Relaxed surfaces of Ta3GaC (Cmcm)

Miller indices refer to the conventional cell with roughly a = 3.2 Å, b = 10.8 Å, c = 8.4 Å. A slab's termination, or an adsorbate's site, needn't be the most stable one. Unless it was free, the lattice is the bulk crystal's, which may come from another functional.

A (130) slab (10 C, 10 Ga and 30 Ta atoms), relaxed in r2SCAN:
50
Lattice="7.2532 0 0 0 8.3644 0 0 0 25.6087" pbc="T T F"
Ga 2.1 2.091 7.236
Ta 7.192 0.492 7.94
Ta 4.704 2.091 7.884
Ta 7.192 3.69 7.94
C 5.098 4.226 7.925
C 5.098 8.32 7.925
Ga 0.884 6.273 7.994
Ta 3.018 4.614 8.26
Ta 3.018 7.932 8.26
Ta 5.515 6.273 8.485
Ga 7.098 2.091 9.95
Ta 2.477 2.091 9.977
Ta 5.048 0.396 10.253
Ta 5.048 3.786 10.253
C 2.897 4.184 10.377
C 2.897 8.362 10.377
Ta 0.754 4.636 10.562
Ta 0.754 7.911 10.562
Ta 3.323 6.273 10.706
Ga 5.966 6.273 11.029
Ga 5.018 2.091 12.31
Ta 2.916 0.417 12.53
Ta 0.396 2.091 12.487
Ta 2.916 3.766 12.53
C 0.794 0 12.804
C 0.794 4.182 12.804
Ta 5.925 4.599 13.078
Ta 1.191 6.273 13.122
Ta 5.925 7.948 13.078
Ga 3.823 6.273 13.299
Ga 2.875 2.091 14.58
Ta 5.518 2.091 14.903
Ta 0.833 0.454 15.047
Ta 0.833 3.728 15.047
C 5.944 0.002 15.232
C 5.944 4.18 15.232
Ta 3.793 4.578 15.356
Ta 3.793 7.968 15.356
Ta 6.364 6.273 15.632
Ga 1.743 6.273 15.659
Ta 3.325 2.091 17.123
Ta 5.822 0.432 17.349
Ta 5.822 3.75 17.349
Ga 0.704 2.091 17.614
C 3.743 0.044 17.683
C 3.743 4.138 17.683
Ta 1.649 4.674 17.669
Ta 4.136 6.273 17.725
Ta 1.649 7.872 17.669
Ga 6.741 6.273 18.373

A (010) slab (6 C, 6 Ga and 18 Ta atoms), relaxed in r2SCAN:
30
Lattice="3.2267 0 0 0 8.3644 0 0 0 31.2648" pbc="T T F"
Ga 0 2.091 7.459
Ta 1.613 0.437 8.868
Ta 1.613 3.745 8.868
Ta 0 6.273 9.727
C 0 0.002 10.217
C 0 4.18 10.217
Ta 0 2.091 10.762
Ta 1.613 4.597 11.644
Ta 1.613 7.949 11.644
Ga 1.613 2.091 12.865
Ga 0 6.273 12.992
Ta 0 0.426 14.204
Ta 0 3.756 14.204
Ta 1.613 6.273 15.089
C 1.613 0 15.632
C 1.613 4.182 15.632
Ta 1.613 2.091 16.175
Ta 0 4.609 17.061
Ta 0 7.938 17.061
Ga 0 2.091 18.273
Ga 1.613 6.273 18.4
Ta 1.613 0.415 19.621
Ta 1.613 3.767 19.621
Ta 0 6.273 20.503
C 0 4.184 21.048
C 0 8.362 21.048
Ta 0 2.091 21.538
Ta 1.613 4.619 22.397
Ta 1.613 7.927 22.397
Ga 0 6.273 23.805

A (001) slab (4 C, 4 Ga and 12 Ta atoms), relaxed in r2SCAN with the first 7 atoms held:
20
Lattice="3.2267 0 0 1.6133 5.4021 0 0 0 29.9583" pbc="T T F"
C 0 0 12.053
Ta 3.227 3.959 12.473
Ta 3.227 0.531 14.144
Ga 1.613 2.622 14.144
Ta 3.227 3.959 15.814
C 0 0 16.235
Ta 1.613 1.443 16.656
Ta 3.226 4.017 7.611
C 3.226 0.062 7.694
Ta 1.614 1.433 8.279
Ta 1.614 4.92 9.945
Ga 3.227 2.762 9.98
Ta 1.614 1.447 11.656
Ga 3.227 2.776 18.326
Ta 1.614 4.855 18.33
Ta 1.613 1.431 19.973
C 1.613 5.368 20.387
Ta 3.227 3.882 20.887
Ta 3.226 0.589 22.336
Ga 1.613 2.68 22.745

A (011) slab (8 C, 8 Ga and 24 Ta atoms), relaxed in r2SCAN:
40
Lattice="3.2267 0 0 0 13.6636 0 0 0 27.478" pbc="T T F"
Ta 0 10.021 7.469
Ta 1.613 7.829 7.558
Ga 1.613 11.856 8.522
Ta 0 0.372 8.574
Ga 1.613 5.254 8.622
C 1.613 1.801 8.671
C 0 8.484 8.843
Ta 0 3.132 9.311
Ta 1.613 9.421 10.026
Ta 0 6.814 10.121
Ta 1.613 0.908 10.811
Ta 0 11.941 10.802
Ta 1.613 4.601 11.479
C 1.613 12.826 12.024
Ga 0 2.566 12.082
C 0 5.968 12.098
Ga 0 9.477 12.168
Ta 1.613 7.368 12.638
Ta 0 0.041 13.274
Ta 1.613 11.168 13.426
Ta 0 5.069 14.052
Ta 1.613 2.533 14.204
Ta 0 8.87 14.84
Ga 1.613 6.761 15.31
Ga 1.613 0.008 15.396
C 1.613 10.269 15.38
C 0 3.412 15.454
Ta 0 11.637 15.999
Ta 0 1.666 16.667
Ta 1.613 4.297 16.676
Ta 1.613 9.424 17.357
Ta 0 6.816 17.452
Ta 1.613 13.106 18.167
C 1.613 7.754 18.635
C 0 0.773 18.807
Ta 1.613 2.202 18.904
Ga 0 10.984 18.856
Ga 0 4.382 18.956
Ta 0 8.409 19.92
Ta 1.613 6.216 20.009
